Relaxed surfaces of SrNaAs (P4/nmm)

Miller indices refer to the conventional cell with roughly a = 4.5 Å, c = 8.0 Å. A slab's termination, or an adsorbate's site, needn't be the most stable one. Unless it was free, the lattice is the bulk crystal's, which may come from another functional.

A (001) slab (4 As, 4 Na and 4 Sr atoms), relaxed in r2SCAN:
12
Lattice="4.5502 0 0 0 4.5502 0 0 0 28.8494" pbc="T T F"
Sr 1.138 1.138 7.734
As 3.413 3.413 8.429
Na 3.413 1.138 10.468
Na 1.138 3.413 10.468
As 1.138 1.138 12.471
Sr 3.413 3.413 13.22
Sr 1.138 1.138 15.629
As 3.413 3.413 16.378
Na 3.413 1.138 18.382
Na 1.138 3.413 18.382
As 1.138 1.138 20.421
Sr 3.413 3.413 21.115

A (111) slab (10 As, 10 Na and 10 Sr atoms), relaxed in r2SCAN:
30
Lattice="6.435 0 0 3.2175 8.5545 0 0 0 28.7959" pbc="T T F"
As 6.435 0.158 7.873
Sr 3.217 0.805 8.027
Na 4.665 6.222 8.285
Na 8.204 6.222 8.285
Sr 6.435 2.891 9.063
As 3.217 3.734 9.169
As 6.435 7.348 10.594
Sr 3.217 8.064 10.977
Na 4.817 4.951 11.391
Na 8.053 4.951 11.391
Sr 3.217 1.746 11.868
As 6.435 2.467 12.191
As 3.217 6.191 13.69
Sr 6.435 6.863 13.93
Na 1.618 3.714 14.398
Na 4.817 3.714 14.398
Sr 6.435 0.565 14.866
As 3.217 1.237 15.106
As 6.435 4.961 16.605
Sr 3.217 5.682 16.928
Na 1.618 2.477 17.405
Na 4.817 2.477 17.405
Sr 6.435 7.919 17.819
As 6.435 0.08 18.202
As 3.217 3.694 19.627
Sr 6.435 4.537 19.733
Na 1.769 1.206 20.511
Na 4.665 1.206 20.511
Sr 3.217 6.622 20.769
As 6.435 7.269 20.923

A (110) slab (10 As, 10 Na and 10 Sr atoms), relaxed in r2SCAN:
30
Lattice="6.435 0 0 0 7.9264 0 0 0 31.4874" pbc="T T F"
Na 4.826 0 7.75
As 6.33 2.03 9.318
As 3.323 5.896 9.318
Sr 3.186 2.822 9.454
Sr 0.031 5.104 9.454
Na 1.609 0 10.674
Na 4.826 0 10.936
As 3.187 2.019 12.537
Sr 6.42 2.73 12.549
Sr 3.232 5.196 12.549
As 0.031 5.908 12.537
Na 1.609 0 14.098
Na 4.826 0 14.143
As 6.421 1.995 15.744
Sr 3.205 2.761 15.744
Sr 0.012 5.165 15.744
As 3.231 5.931 15.744
Na 4.826 0 17.345
Na 1.609 0 17.389
Sr 6.42 2.73 18.939
Sr 3.232 5.196 18.939
As 3.187 2.019 18.951
As 0.031 5.908 18.951
Na 4.826 0 20.552
Na 1.609 0 20.814
Sr 3.186 2.822 22.033
Sr 0.031 5.104 22.033
As 6.33 2.03 22.169
As 3.323 5.896 22.169
Na 4.826 0 23.738

A (101) slab (8 As, 8 Na and 8 Sr atoms), relaxed in r2SCAN:
24
Lattice="4.5502 0 0 0 9.1396 0 0 0 30.4083" pbc="T T F"
Sr 1.138 1.843 8.047
Na 1.138 7.217 8.123
As 3.413 0.068 9.143
As 1.138 4.506 9.408
Na 3.413 6.175 10.002
Sr 3.413 2.82 10.972
Sr 1.138 8.616 11.61
Na 1.138 5.194 12.242
As 1.138 2.247 13.246
As 3.413 6.931 13.195
Na 3.413 4.052 14.231
Sr 3.413 0.495 14.819
Sr 1.138 6.458 15.59
Na 1.138 2.901 16.177
As 1.138 0.021 17.213
As 3.413 4.705 17.163
Na 3.413 1.759 18.166
Sr 3.413 7.476 18.798
Sr 1.138 4.133 19.437
Na 1.138 0.777 20.406
As 3.413 2.447 21
As 1.138 6.885 21.265
Na 3.413 8.875 22.285
Sr 3.413 5.109 22.361

A (211) slab (12 As, 12 Na and 12 Sr atoms), relaxed in r2SCAN:
36
Lattice="9.1396 0 0 4.5307 9.1102 0 0 0 27.213" pbc="T T F"
Na 3.388 5.098 7.467
As 4.868 7.448 7.841
Na 11.408 8.57 8.111
Sr 7.466 6.305 8.611
Sr 1.712 0.797 9.012
As 2.239 3.857 9.739
As 9.052 8.67 9.722
Na 8.644 3.037 10.28
Sr 4.878 2.561 10.632
Sr 4.094 6.568 10.744
Na 9.823 5.993 10.993
As 6.862 5.021 11.46
As 9.217 0.577 11.78
Na 10.9 8.852 12.036
Sr 7.344 8.316 12.451
Sr 1.809 3.068 12.904
Na 7.424 2.53 13.202
As 11.444 6.239 13.554
As 4.57 1.706 13.659
Na 8.59 5.415 14.011
Sr 5.066 4.876 14.309
Sr 13.201 8.738 14.762
Na 9.645 8.203 15.177
As 6.796 7.368 15.433
As 9.152 2.924 15.753
Na 6.191 1.951 16.22
Sr 2.78 1.376 16.469
Sr 11.136 5.384 16.581
Na 7.369 4.908 16.933
As 4.636 4.088 17.474
As 11.493 8.385 17.491
Sr 5.162 7.148 18.201
Sr 8.547 1.64 18.602
Na 9.136 8.485 19.102
As 2.006 0.497 19.372
Na 3.486 2.847 19.746
